Relaxed structures from a DFT study of these cases:
- cleavage on the (0001) plane of MoS2 (P63/mmc); 2H polytype
- the (0001) surface of MoS2 (P63/mmc); 2H polytype, cut between atomic planes 3.10 Å apart, with S outermost on both sides

They can include metastable forms, forms that only their symmetry keeps from distorting, and reference structures, such as a clean host or a free molecule. Many lattices were held, and may come from another functional. Learned potentials proposed many of the starting structures, and made any amorphous part.

A slab (4 Mo and 8 S atoms), relaxed in r2SCAN+rVV10 with the first 4 atoms held:
12
Lattice="3.1741 0 0 1.5871 2.7489 0 0 0 34.2" pbc="T T F"
Mo 1.587 0.916 14.018
S 3.174 1.833 15.573
S 1.587 0.916 18.676
Mo 3.174 1.833 20.231
S 1.582 0.923 6.238
Mo 3.169 1.839 7.792
S 1.582 0.922 9.347
S 3.174 1.833 12.463
S 1.587 0.916 21.786
S 3.198 1.861 24.906
Mo 1.611 0.945 26.462
S 3.199 1.861 28.016

The crystal (MoS2), relaxed in rev-vdW-DF2 with the lattice free:
{"group": "P6_3/mmc", "cell": {"a": 3.169, "c": 12.362}, "sites": [["Mo", "2c", "1/3", "2/3", 0.25], ["S", "4f", "1/3", "2/3", 0.6231]]}

The crystal (MoS2), relaxed in optB88-vdW with the lattice free:
{"group": "P6_3/mmc", "cell": {"a": 3.194, "c": 12.476}, "sites": [["Mo", "2c", "1/3", "2/3", 0.25], ["S", "4f", "1/3", "2/3", 0.6242]]}

A slab (8 Mo and 16 S atoms), relaxed in r2SCAN+rVV10 with the first 8 atoms held:
24
Lattice="3.1741 0 0 0 5.4977 0 0 0 34.2" pbc="T T F"
Mo 1.587 0.916 14.018
Mo 0 3.665 14.018
S 0 1.833 15.573
S 1.587 4.581 15.573
S 1.587 0.916 18.676
S 0 3.665 18.676
Mo 0 1.833 20.231
Mo 1.587 4.581 20.231
S 1.587 0.916 6.25
S 0 3.665 6.25
Mo 0 1.833 7.805
Mo 1.587 4.581 7.805
S 1.587 0.916 9.36
S 0 3.665 9.36
S 0 1.833 12.463
S 1.587 4.581 12.463
S 1.587 0.916 21.786
S 0 3.665 21.786
S 0 1.833 24.889
S 1.587 4.581 24.889
Mo 1.587 0.916 26.444
Mo 0 3.665 26.444
S 0 1.833 27.999
S 1.587 4.581 27.999

A slab (8 Mo and 16 S atoms), relaxed in r2SCAN+rVV10 with the first 8 atoms held:
24
Lattice="3.1741 0 0 0 5.4977 0 0 0 34.2" pbc="T T F"
Mo 1.587 0.917 14.018
Mo 0 3.666 14.018
S 0 1.833 15.573
S 1.587 4.582 15.573
S 1.587 0.917 18.676
S 0 3.666 18.676
Mo 0 1.833 20.231
Mo 1.587 4.582 20.231
S 1.587 2.742 6.206
S 0 5.491 6.206
Mo 1.587 0.91 7.761
Mo 0 3.659 7.761
S 1.587 2.742 9.315
S 0 5.491 9.315
S 0 1.833 12.465
S 1.587 4.582 12.465
S 1.587 0.917 21.784
S 0 3.666 21.784
S 0 0.008 24.934
S 1.587 2.756 24.934
Mo 0 1.84 26.488
Mo 1.587 4.589 26.488
S 0 0.008 28.043
S 1.587 2.756 28.043
